Relaxed surfaces of YLi5S4 (P2/m)

Miller indices refer to the conventional cell with roughly a = 6.8 Å, b = 4.0 Å, c = 6.5 Å, beta = 90.5°. A slab's termination, or an adsorbate's site, needn't be the most stable one. Unless it was free, the lattice is the bulk crystal's, which may come from another functional.

A (001) slab (10 Li, 8 S and 2 Y atoms), relaxed in r2SCAN:
20
Lattice="3.9714 0 0 0 6.8068 0 0 0 26.6142" pbc="T T F"
Li 1.986 1.297 7.719
Li 0 4.5 7.912
S 0 2.275 8.481
S 1.986 5.786 8.495
Y 0 0.092 10.072
Li 1.986 3.473 10.148
S 1.986 1.209 11.64
S 0 4.68 11.674
Li 0 2.44 12.451
Li 1.986 5.713 12.502
Li 1.986 1.315 14.112
Li 0 4.588 14.164
S 0 2.348 14.94
S 1.986 5.819 14.974
Y 0 0.13 16.542
Li 1.986 3.555 16.466
S 1.986 1.243 18.119
S 0 4.753 18.133
Li 0 2.528 18.702
Li 1.986 5.731 18.895

A (11-1) slab (20 Li, 16 S and 4 Y atoms), relaxed in r2SCAN:
40
Lattice="7.5774 0 0 -2.1478 7.5823 0 0 0 26.2256" pbc="T T F"
Li -0.224 6.041 7.747
Li 1.05 2.248 7.816
S -0.698 3.758 8.245
S 0.246 0.07 8.326
S 1.994 6.723 8.65
Y 5.526 1.438 8.671
S 3.159 2.849 8.872
Li 4.268 5.488 8.873
Li 1.41 4.527 9.354
Li 2.411 0.555 9.49
Li -1.042 3.881 10.622
Li 5.429 7.537 10.734
S 5.794 1.599 11.317
S 4.773 5.336 11.373
Y 3.398 2.986 11.576
Li 2.3 6.776 11.676
S 2.09 0.618 11.872
S 1.047 4.371 11.871
Li 0.327 2.106 12.502
Li -0.692 6.001 12.469
Li 4.421 5.347 13.724
Li 5.439 1.451 13.757
S 3.701 3.082 14.355
S 2.658 6.835 14.353
Li 2.448 0.677 14.55
Y 1.35 4.467 14.65
S -0.026 2.117 14.853
S -1.046 5.854 14.909
Li 4.748 7.498 15.491
Li 5.79 3.571 15.604
Li 2.337 6.897 16.736
Li 3.338 2.926 16.872
Li 0.48 1.965 17.353
S 1.588 4.603 17.354
S 2.754 0.729 17.576
Y -0.778 6.014 17.554
S 4.502 7.383 17.9
S 5.445 3.694 17.981
Li 3.697 5.205 18.41
Li 4.972 1.412 18.479

A (100) slab (20 Li, 16 S and 4 Y atoms), relaxed in r2SCAN:
40
Lattice="7.5774 0 0 3.4146 6.7645 0 0 0 28.9127" pbc="T T F"
Li 4.015 4.802 8.288
Li 2.013 1.337 8.834
Li 7.597 4.577 8.834
S 3.997 2.564 8.89
S 9.586 5.795 8.89
Li 4.503 0.44 9.726
S 5.708 5.845 9.783
S 7.809 2.474 9.985
Li 2.287 3.739 10.053
Y 5.419 3.322 11.044
Y 10.904 6.723 11.044
S 5.144 0.834 12.142
Li 6.478 6.318 12.15
Li 8.516 2.909 12.322
S 3.092 4.235 12.256
S 1.324 0.755 13.241
S 6.767 4.224 13.241
Li 3.415 2.074 13.411
Li 8.886 5.497 13.411
Li 4.46 5.076 14.332
Li 6.333 1.566 14.581
Li 1.907 1.145 15.501
Li 7.378 4.568 15.501
S 4.026 2.418 15.672
S 9.469 5.887 15.672
Li 2.277 3.733 16.591
S 7.701 2.407 16.657
Li 4.315 0.324 16.762
S 5.649 5.808 16.77
Y 5.374 3.32 17.868
Y 10.881 6.684 17.868
Li 8.506 2.903 18.86
S 2.984 4.168 18.928
S 5.085 0.798 19.13
Li 6.29 6.202 19.186
S 1.207 0.847 20.023
S 6.796 4.078 20.023
Li 3.196 2.065 20.079
Li 8.78 5.305 20.079
Li 6.778 1.84 20.624

A (201) slab (20 Li, 16 S and 4 Y atoms), relaxed in r2SCAN:
40
Lattice="3.9714 0 0 0 14.6603 0 0 0 26.2191" pbc="T T F"
Li 1.986 7.093 7.738
Li 0 -0.001 7.834
S 0 6.03 8.315
S 1.986 13.25 8.262
Li 1.986 4.342 8.712
S 1.986 9.537 8.743
Y 0 11.378 8.81
S 0 2.083 8.92
Li 1.986 0.972 9.444
Li 0 8.123 9.475
Li 0 5.717 10.618
Li 1.986 13.102 10.789
S 0 11.87 11.323
S 1.986 4.4 11.377
Y 0 2.508 11.554
Li 1.986 9.54 11.644
S 1.986 0.602 11.899
S 0 7.873 11.892
Li 1.986 6.62 12.422
Li 0 14.014 12.598
Li 0 11.335 13.621
Li 1.986 4.069 13.798
S 0 2.817 14.327
S 1.986 10.087 14.32
Li 1.986 1.149 14.575
Y 0 8.181 14.665
S 1.986 6.289 14.842
S 0 13.479 14.896
Li 1.986 12.248 15.43
Li 0 4.972 15.601
Li 0 2.566 16.744
Li 1.986 9.717 16.775
S 0 8.606 17.299
Y 0 13.971 17.409
S 1.986 1.152 17.476
Li 1.986 6.347 17.507
S 0 4.659 17.904
S 1.986 12.099 17.957
Li 0 10.69 18.385
Li 1.986 3.596 18.481
